Relaxed point defects in HfZr2GeO8 (I-42m)

Each is one defect in a periodic cell, named by the atoms that it adds and removes. Nearby atoms may have rearranged, and its site needn't be the most stable one. Unless it was free, the lattice is the bulk crystal's, which may come from another functional.

N in place of one O atom (Ge5Hf5NO39Zr10, charge +1), loosely relaxed in r2SCAN:
60
Lattice="7.5086 2.5029 -5.232 -2.5029 7.5086 -5.232 7.5086 2.5029 5.232" pbc="T T T"
O 3.979 9.022 -8.796
Zr 4.988 7.519 -7.853
Zr 7.547 9.996 -7.877
O 6.538 8.477 -6.925
O 1.427 8.525 -6.844
O 6.064 6.087 -6.215
O 3.909 8.926 -6.172
O 8.934 8.884 -6.203
Ge 4.998 5.001 -5.257
Hf 7.503 7.502 -5.278
Hf 2.53 7.5 -5.243
Ge 9.974 9.971 -5.237
Hf 12.419 12.423 -5.219
O 6.057 3.907 -4.321
O -1.121 6.048 -4.306
O 3.925 6.09 -4.337
O 6.111 8.947 -4.334
O 11.081 8.9 -4.336
O 8.902 11.065 -4.304
O 8.951 6.222 -4.245
N 8.63 3.608 -3.788
O 3.471 3.486 -3.617
O 1.519 6.492 -3.617
O 6.53 6.537 -3.622
O 3.553 8.493 -3.573
O 8.511 8.511 -3.626
Zr 7.502 5.026 -2.666
Zr 7.549 9.963 -2.675
Zr 4.958 2.505 -2.605
Zr 2.487 4.98 -2.626
Zr 5.042 7.516 -2.626
Zr 9.987 7.505 -2.603
O 5.989 4.031 -1.695
O 4.023 5.987 -1.706
O 5.994 9.102 -1.659
O 10.959 9.055 -1.693
O 1 3.928 -1.64
O 11.003 4.011 -1.639
O 9.016 5.984 -1.641
O 3.601 3.604 -0.974
O 8.572 3.562 -0.997
O 11.442 6.428 -0.987
O 6.395 6.465 -0.966
O 8.593 8.572 -0.968
O 3.542 8.568 -0.941
Hf 5.021 5.042 -0.07
O 1.416 1.375 0.002
Ge 7.499 2.503 -0.019
Hf 9.996 4.992 -0.01
Ge 7.498 7.519 -0.022
Ge 2.753 2.722 0.31
O 6.426 3.607 0.903
O 8.534 6.401 0.923
O 3.756 1.425 1.008
O 3.925 3.899 1.559
O 5.908 5.974 1.61
O 9.036 4.048 1.757
Zr 7.423 5.052 2.535
Zr 5.047 2.461 2.643
O 6.61 3.488 3.568

N in place of one O atom (Ge5Hf5NO39Zr10, charge +3), loosely relaxed in r2SCAN:
60
Lattice="7.5086 2.5029 -5.232 -2.5029 7.5086 -5.232 7.5086 2.5029 5.232" pbc="T T T"
O 4 9.077 -8.891
Zr 4.867 7.491 -7.899
Zr 7.602 10.095 -7.931
O 1.392 8.488 -6.895
O 6.313 8.805 -6.786
O 3.717 8.742 -6.333
O 6.093 6.2 -6.188
O 8.942 8.925 -6.198
N 6.201 9.825 -5.754
Ge 5.024 5.09 -5.266
Hf 2.423 7.387 -5.328
Ge 10.001 10.044 -5.28
Hf 7.681 7.427 -5.203
O 6.55 9.116 -4.603
O 11.18 9.06 -4.36
O -1.037 6.15 -4.283
O 3.932 6.159 -4.318
O 8.958 11.11 -4.289
O 6.09 4.052 -4.247
O 8.936 6.024 -4.24
O 3.746 8.791 -3.828
O 3.516 3.509 -3.551
O 1.606 6.584 -3.575
O 6.522 6.685 -3.587
O 8.616 8.455 -3.557
O 8.461 3.493 -3.46
O 11.486 6.567 -3.521
Zr 7.38 5.063 -2.696
Zr 7.506 9.98 -2.7
Zr 4.972 2.432 -2.637
Zr 2.5 5.015 -2.621
Zr 4.923 7.518 -2.609
Zr 9.913 7.337 -2.496
O 5.951 9.066 -1.753
O 4.07 5.935 -1.69
O 10.945 8.923 -1.708
O 1.003 4.038 -1.645
O 10.963 4.061 -1.62
O 6.234 3.777 -1.469
O 8.937 5.73 -1.545
O 3.543 8.582 -1.069
O 1.379 1.461 -0.904
O 3.633 3.584 -0.896
O 6.38 6.419 -0.949
O 11.421 6.45 -0.879
O 8.571 8.48 -0.931
Ge 6.863 2.522 -0.084
Hf 0.025 0.048 -0.001
Ge 2.539 2.481 -0.007
Ge 7.451 7.458 0.049
Hf 4.94 5.107 0.063
Hf 10.093 5.063 0.102
O 3.603 1.398 0.951
O 6.338 3.768 1.032
O 8.622 6.469 0.981
O 8.998 4.029 1.581
O 6.033 6.105 1.648
Zr 7.511 5.022 2.617
Zr 5.008 2.566 2.657
O 6.482 3.555 3.642

N in place of one O atom (Ge5Hf5NO39Zr10, atomic moments summing to 0.7 μB), loosely relaxed in r2SCAN:
60
Lattice="7.5086 2.5029 -5.232 -2.5029 7.5086 -5.232 7.5086 2.5029 5.232" pbc="T T T"
O 4.038 9.048 -8.795
Zr 7.567 9.989 -7.905
Zr 5.014 7.519 -7.843
O 3.484 6.533 -6.899
O 1.507 8.495 -6.891
O 6.49 8.59 -6.849
O 6.079 6.127 -6.162
O 3.882 8.912 -6.153
O 8.924 8.951 -6.175
Hf 7.51 2.509 -5.228
Ge 5.019 5.019 -5.231
Hf 2.507 7.506 -5.244
Hf 7.499 7.527 -5.218
Ge 4.972 9.978 -5.216
Ge 10.008 10.022 -5.234
O 6.115 3.944 -4.309
O -1.07 6.075 -4.287
O 3.933 6.093 -4.302
O 8.914 6.093 -4.3
O 6.06 8.916 -4.264
O 11.098 8.948 -4.303
O 8.935 11.114 -4.305
O 3.505 3.506 -3.57
O 8.52 3.478 -3.579
O 1.543 6.507 -3.6
O 6.53 6.549 -3.566
O 3.464 8.479 -3.558
O 8.493 8.517 -3.592
Zr 5.001 2.497 -2.611
Zr 2.519 4.999 -2.602
Zr 7.52 4.987 -2.624
Zr 5.009 7.512 -2.614
Zr 10.002 7.525 -2.626
Zr 7.495 10.021 -2.611
O 5.939 4.05 -1.673
O 10.952 4.03 -1.675
O 0.953 4.064 -1.663
O 9.024 6.035 -1.655
O 4.012 6.005 -1.645
O 5.984 9.035 -1.638
O 1.406 1.437 -0.924
O 3.556 3.596 -0.931
N 8.485 3.691 -0.895
O 6.416 6.427 -0.922
O 11.455 6.435 -0.937
O 3.569 8.619 -0.925
O 8.581 8.603 -0.938
Ge 2.494 2.506 0.012
Hf 4.998 5.012 0.001
Hf 10.038 5.038 0
Ge 7.513 7.503 -0.01
O 3.585 1.413 0.919
O 6.385 3.562 0.949
O 8.594 6.427 0.929
O 4.004 4.024 1.65
O 9.044 4.053 1.683
O 5.981 5.985 1.667
Zr 5.009 2.517 2.617
Zr 7.514 5.02 2.623
O 6.529 3.499 3.577

N in place of one O atom (Ge5Hf5NO39Zr10, charge +2, atomic moments summing to 0.7 μB), loosely relaxed in r2SCAN:
60
Lattice="7.5086 2.5029 -5.232 -2.5029 7.5086 -5.232 7.5086 2.5029 5.232" pbc="T T T"
O 4.064 9.04 -8.82
Zr 7.589 9.952 -7.951
Zr 5.039 7.524 -7.826
O 3.522 6.482 -6.886
O 1.475 8.432 -6.919
O 6.518 8.589 -6.875
O 6.117 6.13 -6.184
O 3.807 8.831 -6.19
O 8.978 8.926 -6.199
Hf 2.49 7.433 -5.281
Hf 7.53 7.554 -5.285
Ge 5.075 5.039 -5.218
Ge 10.006 10.023 -5.231
Ge 4.686 9.779 -4.953
O 6.157 3.986 -4.259
O -1.026 6.09 -4.309
O 3.97 6.101 -4.287
O 8.946 6.07 -4.334
O 6.137 8.98 -4.328
O 11.107 8.953 -4.297
O 8.986 11.146 -4.276
O 3.624 8.614 -3.653
O 8.563 3.485 -3.611
O 1.621 6.532 -3.592
O 6.555 6.604 -3.612
O 8.507 8.529 -3.63
O 3.547 3.491 -3.541
O 11.47 6.545 -3.518
Zr 7.64 5.102 -2.792
Zr 7.44 10.005 -2.677
Zr 5 2.371 -2.619
Zr 2.541 4.997 -2.597
Zr 5.022 7.464 -2.591
Zr 9.971 7.558 -2.606
O 1.012 4.029 -1.667
O 5.978 9.017 -1.662
O 6.312 3.876 -1.567
O 10.82 3.997 -1.603
O 4.103 5.912 -1.639
O 9.071 5.976 -1.632
N 7.592 3.62 -1.079
O 1.454 1.434 -0.985
O 8.598 8.55 -0.96
O 3.542 8.584 -0.979
O 3.698 3.543 -0.92
O 6.43 6.394 -0.946
O 11.524 6.397 -0.882
Hf 0.025 0.011 -0.005
Ge 2.556 2.479 -0.02
Ge 7.514 7.472 -0.02
Hf 4.962 5.053 0.106
Hf 10.104 5.133 0.061
O 3.636 1.407 0.937
O 8.645 6.462 0.939
O 6.263 3.593 1.063
O 8.978 4.01 1.505
O 6.025 6.029 1.657
Zr 7.52 5.003 2.617
Zr 4.958 2.533 2.685
O 6.542 3.492 3.606

N in place of one O atom (Ge12Hf12NO95Zr24, charge -1), loosely relaxed in r2SCAN:
144
Lattice="7.5086 7.5086 5.232 7.5086 -7.5086 -5.232 -5.0058 5.0058 -10.464" pbc="T T T"
O 3.518 -1.497 -14.132
Zr 2.548 -0.066 -13.042
O 4.029 1.037 -12.136
N 3.61 -1.401 -11.471
O 1.407 1.425 -11.378
O 6.436 1.425 -11.429
O -1.426 3.593 -11.378
O 3.577 3.608 -11.386
O 8.594 3.578 -11.394
Ge 2.534 -2.475 -10.509
Hf 4.968 -0.042 -10.516
Ge -2.505 2.504 -10.454
Ge 2.505 2.504 -10.466
Ge 7.503 2.489 -10.476
Hf -0.008 5.001 -10.448
O 6.428 -1.431 -9.531
O 3.58 1.419 -9.534
O 8.594 1.418 -9.542
O 1.424 3.587 -9.529
O 6.432 3.583 -9.544
O 5.979 -4.036 -8.795
O 4.027 -0.981 -8.788
O 0.97 0.975 -8.798
O 5.993 0.98 -8.807
O -0.978 4.034 -8.788
O 4.034 4.022 -8.805
O 9.043 4.028 -8.797
O 1 5.988 -8.809
O 5.987 5.981 -8.804
Zr 2.499 -0.001 -7.852
Zr 7.492 -0.012 -7.854
Zr 5.008 2.481 -7.86
Zr 0.014 7.517 -7.865
Zr 5.005 -2.503 -7.849
Zr -0.019 2.513 -7.847
Zr 10.008 2.491 -7.847
Zr -2.56 5.043 -7.809
Zr 2.509 4.997 -7.846
Zr 7.508 4.997 -7.845
Zr 5.016 7.503 -7.843
O 6.534 -6.533 -6.892
O 3.491 -3.486 -6.882
O 1.529 -1.526 -6.886
O 6.527 -1.534 -6.882
O 3.486 1.516 -6.891
O 8.487 1.505 -6.894
O 11.549 3.435 -6.901
O 1.521 3.477 -6.89
O 6.518 3.475 -6.894
O -1.46 6.526 -6.903
O 3.489 6.526 -6.893
O 8.447 6.54 -6.899
O 1.537 8.482 -6.895
O 6.519 8.493 -6.874
O 8.935 -1.102 -6.16
O 1.09 1.073 -6.158
O 6.089 1.072 -6.162
O 11.094 1.065 -6.161
O 3.911 3.921 -6.161
O 1.107 6.072 -6.156
O 6.076 6.084 -6.159
O 3.924 8.928 -6.157
O 6.097 -3.936 -6.149
O 3.925 -1.091 -6.149
O -1.079 3.907 -6.146
O 8.917 3.909 -6.149
Ge 5.016 -5.017 -5.218
Hf 2.513 -2.505 -5.226
Hf 7.51 -2.521 -5.215
Ge 0.004 -0.004 -5.231
Ge 5.012 -0.009 -5.226
Ge 10.007 -0.011 -5.234
Hf 2.501 2.493 -5.238
Hf 7.515 2.501 -5.239
Hf 12.507 2.503 -5.228
Ge 0.002 5.004 -5.234
Ge 4.999 4.997 -5.233
Hf 2.505 7.503 -5.233
Hf 7.513 7.5 -5.223
O 3.932 -3.932 -4.294
O 8.953 -3.911 -4.318
O 6.094 -1.092 -4.297
O 11.102 -1.087 -4.308
O 3.924 1.073 -4.303
O 8.931 1.078 -4.308
O 1.084 3.917 -4.301
O 6.082 3.914 -4.308
O 11.065 3.895 -4.297
O 3.914 6.077 -4.304
O 8.905 6.058 -4.297
O 6.082 8.929 -4.289
O 3.904 11.082 -4.303
O 6.546 -3.491 -3.556
O 3.495 -1.536 -3.563
O 8.498 -1.513 -3.574
O 1.524 1.513 -3.586
O 6.524 1.51 -3.579
O 11.536 1.509 -3.574
O 3.483 3.476 -3.577
O 8.463 3.454 -3.555
O 1.521 6.526 -3.572
O 6.515 6.521 -3.574
O 3.481 8.476 -3.572
Zr 5.034 -2.527 -2.611
Zr 10.031 -2.497 -2.634
Zr 2.517 -0.005 -2.623
Zr 7.509 -0.002 -2.609
Zr 12.522 -0.003 -2.618
Zr 0.007 2.497 -2.623
Zr 5.013 2.499 -2.62
Zr 10.019 2.512 -2.625
Zr 2.501 5.003 -2.618
Zr 7.523 5.008 -2.625
Zr 5.007 7.51 -2.611
O 0.986 -0.982 -1.665
O 5.986 -0.982 -1.652
O 10.994 -0.971 -1.663
O 4.034 0.975 -1.662
O 9.035 0.986 -1.662
O 0.979 4.02 -1.664
O 5.994 4.022 -1.666
O 4.031 5.978 -1.663
O 5.993 9.014 -1.645
O 1.432 1.423 -0.968
O 6.43 1.421 -0.932
O 11.439 1.421 -0.928
O 3.591 3.582 -0.945
O 8.603 3.587 -0.925
O 6.433 6.42 -0.928
Hf 10.015 0.003 -0.002
Ge 2.506 2.496 -0.013
Ge 7.519 2.498 -0.007
Hf 5.016 5.002 -0.012
O 3.606 1.436 0.916
O 8.6 1.419 0.926
O 13.594 1.393 0.931
O 6.442 3.588 0.921
O 8.596 6.419 0.929
O 6.429 8.584 0.934
O 4.043 4.031 1.635
O 9.042 4.021 1.662
O 5.993 5.982 1.658
Zr 7.518 5.001 2.612
Hf 7.512 7.502 5.222
